Relaxed surfaces of ZnGeO3 (Pnma)

Miller indices refer to the conventional cell with roughly a = 5.1 Å, b = 7.3 Å, c = 5.0 Å. A slab's termination, or an adsorbate's site, needn't be the most stable one. Unless it was free, the lattice is the bulk crystal's, which may come from another functional.

A (120) slab (12 Ge, 36 O and 12 Zn atoms), relaxed in r2SCAN with the first 22 atoms held:
60
Lattice="4.992 0 0 0 12.5074 0 0 0 22.4678" pbc="T T F"
O 0.923 3.508 9.565
O 3.419 2.502 9.937
O 4.422 6.922 10.32
O 0.923 9.241 10.286
Zn 2.521 0.745 10.376
Ge 2.496 4.034 10.492
Ge 2.496 10.287 10.492
Zn 2.471 7.322 10.609
O 0.57 1.146 10.664
O 4.069 11.334 10.698
O 1.573 5.565 11.048
O 4.069 4.559 11.42
O 3.066 8.979 11.803
O 1.573 11.298 11.77
Zn 4.967 2.803 11.859
Ge 0 6.091 11.976
Ge 0 12.345 11.976
O 1.926 3.203 12.148
Zn 0.025 9.379 12.092
O 3.419 0.884 12.181
O 0.923 7.623 12.531
O 3.419 6.617 12.903
O 2.084 4.912 6.482
O 2.716 11.162 6.579
Zn 2.606 3.208 7.214
O 4.453 2.88 7.416
Zn 2.476 9.4 7.358
O 3.572 7.492 7.516
Ge 2.519 6.083 7.637
O 0.556 9.405 7.736
Ge 2.616 12.441 7.695
O 1.716 1.457 7.789
O 4.251 0.295 8.349
O 1.104 6.767 8.523
Ge 4.959 2.015 8.844
Ge 4.905 8.206 8.908
Zn 0.031 11.02 8.877
O 3.131 4.998 8.953
Zn 0.051 5.172 9.174
O 3.379 9.33 9.183
O 1.924 11.646 9.216
O 0.883 0.795 13.285
Zn 2.547 4.953 13.294
O 4.42 10.986 13.251
O 0.635 5.127 13.514
Ge 2.409 1.919 13.559
Ge 2.463 8.11 13.624
Zn 2.527 11.612 13.591
O 3.6 3.358 13.945
O 1.755 9.83 14.118
O 3.052 0.72 14.732
O 4.212 8.668 14.679
Ge 0.023 4.042 14.831
Ge 0.12 10.191 14.773
O 1.076 2.632 14.952
Zn 4.972 0.725 15.11
O 1.957 7.244 15.051
Zn 0.11 6.916 15.254
O 0.22 11.47 15.889
O 4.58 5.212 15.986

A (120) slab with H added as an adsorbate (12 Ge, 1 H, 36 O and 12 Zn atoms), relaxed in r2SCAN with the first 36 atoms held:
61
Lattice="4.992 0 0 0 12.5074 0 0 0 22.4678" pbc="T T F"
O 2.084 4.912 5.232
O 2.716 11.162 5.329
Zn 2.606 3.208 5.964
Zn 2.476 9.4 6.108
O 4.453 2.88 6.166
O 3.572 7.492 6.266
Ge 2.519 6.083 6.387
Ge 2.616 12.441 6.445
O 1.716 1.457 6.539
O 0.556 9.405 6.486
O 4.251 0.295 7.099
O 1.104 6.767 7.273
Ge 4.959 2.015 7.594
Zn 0.031 11.02 7.627
O 3.131 4.998 7.703
Ge 4.905 8.206 7.658
Zn 0.051 5.172 7.924
O 3.379 9.33 7.933
O 1.924 11.646 7.966
O 0.923 3.508 8.315
O 3.419 2.502 8.687
O 0.923 9.241 9.036
Zn 2.521 0.745 9.126
O 4.422 6.922 9.07
Ge 2.496 4.034 9.242
Ge 2.496 10.287 9.242
O 0.57 1.146 9.414
Zn 2.471 7.322 9.359
O 4.069 11.334 9.448
O 1.573 5.565 9.798
O 4.069 4.559 10.17
O 1.573 11.298 10.52
Zn 4.967 2.803 10.609
O 3.066 8.979 10.553
Ge 0 6.091 10.726
Ge 0 12.345 10.726
Zn 0.002 9.355 10.73
O 3.529 1.063 10.98
O 1.844 3.143 10.988
O 0.936 7.666 11.336
O 3.491 6.625 11.825
Zn 2.548 4.905 11.999
O 4.368 10.952 11.982
O 0.963 0.658 12.105
O 0.659 5.197 12.342
Ge 2.492 8.217 12.292
Ge 2.422 1.905 12.362
Zn 2.481 11.637 12.404
O 3.577 3.393 12.756
O 1.726 9.832 12.923
O 3.084 0.723 13.542
O 4.119 8.667 13.459
Ge 0.057 10.216 13.514
Ge 0.019 4.025 13.628
O 1.041 2.595 13.76
Zn 4.901 6.844 13.774
O 1.858 7.321 13.842
Zn 0 0.738 13.917
H 2.208 7.746 14.634
O 0.17 11.45 14.675
O 4.576 5.233 14.764

A (120) slab with H added as an adsorbate (12 Ge, 1 H, 36 O and 12 Zn atoms), relaxed in r2SCAN with the first 36 atoms held:
61
Lattice="4.992 0 0 0 12.5074 0 0 0 22.4678" pbc="T T F"
O 2.084 4.912 5.232
O 2.716 11.162 5.329
Zn 2.606 3.208 5.964
Zn 2.476 9.4 6.108
O 4.453 2.88 6.166
O 3.572 7.492 6.266
Ge 2.519 6.083 6.387
Ge 2.616 12.441 6.445
O 1.716 1.457 6.539
O 0.556 9.405 6.486
O 4.251 0.295 7.099
O 1.104 6.767 7.273
Ge 4.959 2.015 7.594
Zn 0.031 11.02 7.627
O 3.131 4.998 7.703
Ge 4.905 8.206 7.658
Zn 0.051 5.172 7.924
O 3.379 9.33 7.933
O 1.924 11.646 7.966
O 0.923 3.508 8.315
O 3.419 2.502 8.687
O 0.923 9.241 9.036
Zn 2.521 0.745 9.126
O 4.422 6.922 9.07
Ge 2.496 4.034 9.242
Ge 2.496 10.287 9.242
O 0.57 1.146 9.414
Zn 2.471 7.322 9.359
O 4.069 11.334 9.448
O 1.573 5.565 9.798
O 4.069 4.559 10.17
O 1.573 11.298 10.52
Zn 4.967 2.803 10.609
O 3.066 8.979 10.553
Ge 0 6.091 10.726
Ge 0 12.345 10.726
Zn 4.972 9.272 10.727
O 1.835 3.036 10.865
O 3.648 1.134 11.147
O 0.966 7.663 11.271
O 3.568 6.683 11.829
O 4.35 11.06 12.031
O 1.128 0.602 12.151
Ge 2.4 2.061 12.28
O 0.735 5.078 12.279
Ge 2.465 8.169 12.345
Zn 2.456 11.551 12.286
O 3.39 3.516 12.846
O 1.7 9.83 12.923
Zn 2.568 5.43 13.041
Ge 4.941 4.07 13.521
O 4.121 8.755 13.483
Ge 0.064 10.256 13.542
O 3.144 0.949 13.716
O 0.955 2.61 13.741
O 1.905 7.196 13.766
Zn 0.127 0.761 13.902
Zn 4.99 7.021 13.87
O 4.269 5.342 14.527
H 2.72 1.128 14.567
O 0.206 11.519 14.691

A (120) slab (12 Ge, 36 O and 12 Zn atoms), relaxed in r2SCAN with the first 36 atoms held:
60
Lattice="4.992 0 0 0 12.5074 0 0 0 22.4678" pbc="T T F"
O 2.084 4.912 5.232
O 2.716 11.162 5.329
Zn 2.606 3.208 5.964
Zn 2.476 9.4 6.108
O 4.453 2.88 6.166
O 3.572 7.492 6.266
Ge 2.519 6.083 6.387
Ge 2.616 12.441 6.445
O 1.716 1.457 6.539
O 0.556 9.405 6.486
O 4.251 0.295 7.099
O 1.104 6.767 7.273
Ge 4.959 2.015 7.594
Zn 0.031 11.02 7.627
O 3.131 4.998 7.703
Ge 4.905 8.206 7.658
Zn 0.051 5.172 7.924
O 3.379 9.33 7.933
O 1.924 11.646 7.966
O 0.923 3.508 8.315
O 3.419 2.502 8.687
O 0.923 9.241 9.036
Zn 2.521 0.745 9.126
O 4.422 6.922 9.07
Ge 2.496 4.034 9.242
Ge 2.496 10.287 9.242
O 0.57 1.146 9.414
Zn 2.471 7.322 9.359
O 4.069 11.334 9.448
O 1.573 5.565 9.798
O 4.069 4.559 10.17
O 1.573 11.298 10.52
Zn 4.967 2.803 10.609
O 3.066 8.979 10.553
Ge 0 6.091 10.726
Ge 0 12.345 10.726
Zn 4.982 9.325 10.732
O 1.831 3.037 10.882
O 3.553 1.068 10.967
O 0.963 7.669 11.244
O 3.553 6.69 11.773
O 4.358 10.994 11.962
O 0.964 0.67 12.088
Ge 2.4 1.98 12.278
O 0.704 5.097 12.265
Ge 2.478 8.199 12.31
Zn 2.477 11.687 12.401
O 3.364 3.505 12.804
O 1.729 9.844 12.89
Zn 2.56 5.414 12.954
O 4.149 8.743 13.421
O 3.043 0.817 13.502
Ge 4.899 4.051 13.493
Ge 0.077 10.261 13.476
O 0.895 2.634 13.741
O 1.928 7.2 13.711
Zn 0.018 7.004 13.816
Zn 4.949 0.797 13.877
O 4.258 5.348 14.479
O 0.179 11.508 14.619

A (120) slab (12 Ge, 36 O and 12 Zn atoms), relaxed in HSE06+D4 with the first 36 atoms held:
60
Lattice="4.992 0 0 0 12.5074 0 0 0 22.4678" pbc="T T F"
O 2.084 4.912 5.232
O 2.716 11.162 5.329
Zn 2.606 3.208 5.964
Zn 2.476 9.4 6.108
O 4.453 2.88 6.166
O 3.572 7.492 6.266
Ge 2.519 6.083 6.387
Ge 2.616 12.441 6.445
O 1.716 1.457 6.539
O 0.556 9.405 6.486
O 4.251 0.295 7.099
O 1.104 6.767 7.273
Ge 4.959 2.015 7.594
Zn 0.031 11.02 7.627
O 3.131 4.998 7.703
Ge 4.905 8.206 7.658
Zn 0.051 5.172 7.924
O 3.379 9.33 7.933
O 1.924 11.646 7.966
O 0.923 3.508 8.315
O 3.419 2.502 8.687
O 0.923 9.241 9.036
Zn 2.521 0.745 9.126
O 4.422 6.922 9.07
Ge 2.496 4.034 9.242
Ge 2.496 10.287 9.242
O 0.57 1.146 9.414
Zn 2.471 7.322 9.359
O 4.069 11.334 9.448
O 1.573 5.565 9.798
O 4.069 4.559 10.17
O 1.573 11.298 10.52
Zn 4.967 2.803 10.609
O 3.066 8.979 10.553
Ge 0 6.091 10.726
Ge 0 12.345 10.726
Zn 4.98 9.321 10.719
O 1.835 3.032 10.867
O 3.546 1.049 10.955
O 0.967 7.664 11.226
O 3.562 6.698 11.756
O 4.364 10.999 11.948
O 0.958 0.683 12.068
Ge 2.407 1.969 12.244
O 0.704 5.092 12.246
Ge 2.475 8.204 12.282
Zn 2.481 11.686 12.37
O 3.383 3.486 12.751
Zn 2.562 5.412 12.905
O 1.722 9.838 12.86
O 4.145 8.75 13.385
Ge 0.08 10.255 13.448
O 3.042 0.816 13.469
Ge 4.895 4.041 13.46
O 0.896 2.642 13.725
O 1.923 7.202 13.669
Zn 0.014 7.004 13.778
Zn 4.947 0.794 13.859
O 4.246 5.338 14.43
O 0.184 11.497 14.589

A (120) slab with H added as an adsorbate (12 Ge, 1 H, 36 O and 12 Zn atoms), relaxed in HSE06+D4 with the first 36 atoms held:
61
Lattice="4.992 0 0 0 12.5074 0 0 0 22.4678" pbc="T T F"
O 2.084 4.912 5.232
O 2.716 11.162 5.329
Zn 2.606 3.208 5.964
Zn 2.476 9.4 6.108
O 4.453 2.88 6.166
O 3.572 7.492 6.266
Ge 2.519 6.083 6.387
Ge 2.616 12.441 6.445
O 1.716 1.457 6.539
O 0.556 9.405 6.486
O 4.251 0.295 7.099
O 1.104 6.767 7.273
Ge 4.959 2.015 7.594
Zn 0.031 11.02 7.627
O 3.131 4.998 7.703
Ge 4.905 8.206 7.658
Zn 0.051 5.172 7.924
O 3.379 9.33 7.933
O 1.924 11.646 7.966
O 0.923 3.508 8.315
O 3.419 2.502 8.687
O 0.923 9.241 9.036
Zn 2.521 0.745 9.126
O 4.422 6.922 9.07
Ge 2.496 4.034 9.242
Ge 2.496 10.287 9.242
O 0.57 1.146 9.414
Zn 2.471 7.322 9.359
O 4.069 11.334 9.448
O 1.573 5.565 9.798
O 4.069 4.559 10.17
O 1.573 11.298 10.52
Zn 4.967 2.803 10.609
O 3.066 8.979 10.553
Ge 0 6.091 10.726
Ge 0 12.345 10.726
Zn 0.001 9.353 10.716
O 3.513 1.033 10.969
O 1.85 3.137 10.967
O 0.943 7.661 11.32
O 3.498 6.628 11.803
Zn 2.562 4.897 11.961
O 4.375 10.954 11.967
O 0.952 0.673 12.088
Ge 2.423 1.904 12.333
O 0.673 5.198 12.315
Ge 2.495 8.219 12.265
Zn 2.488 11.64 12.369
O 3.616 3.371 12.686
O 1.723 9.823 12.887
O 4.117 8.668 13.419
O 3.081 0.728 13.513
Ge 0.063 10.202 13.48
Ge 0.028 4.019 13.581
O 1.07 2.616 13.718
Zn 4.913 6.842 13.748
O 1.864 7.335 13.812
Zn 4.986 0.719 13.893
H 2.223 7.746 14.603
O 0.169 11.425 14.645
O 4.555 5.219 14.705
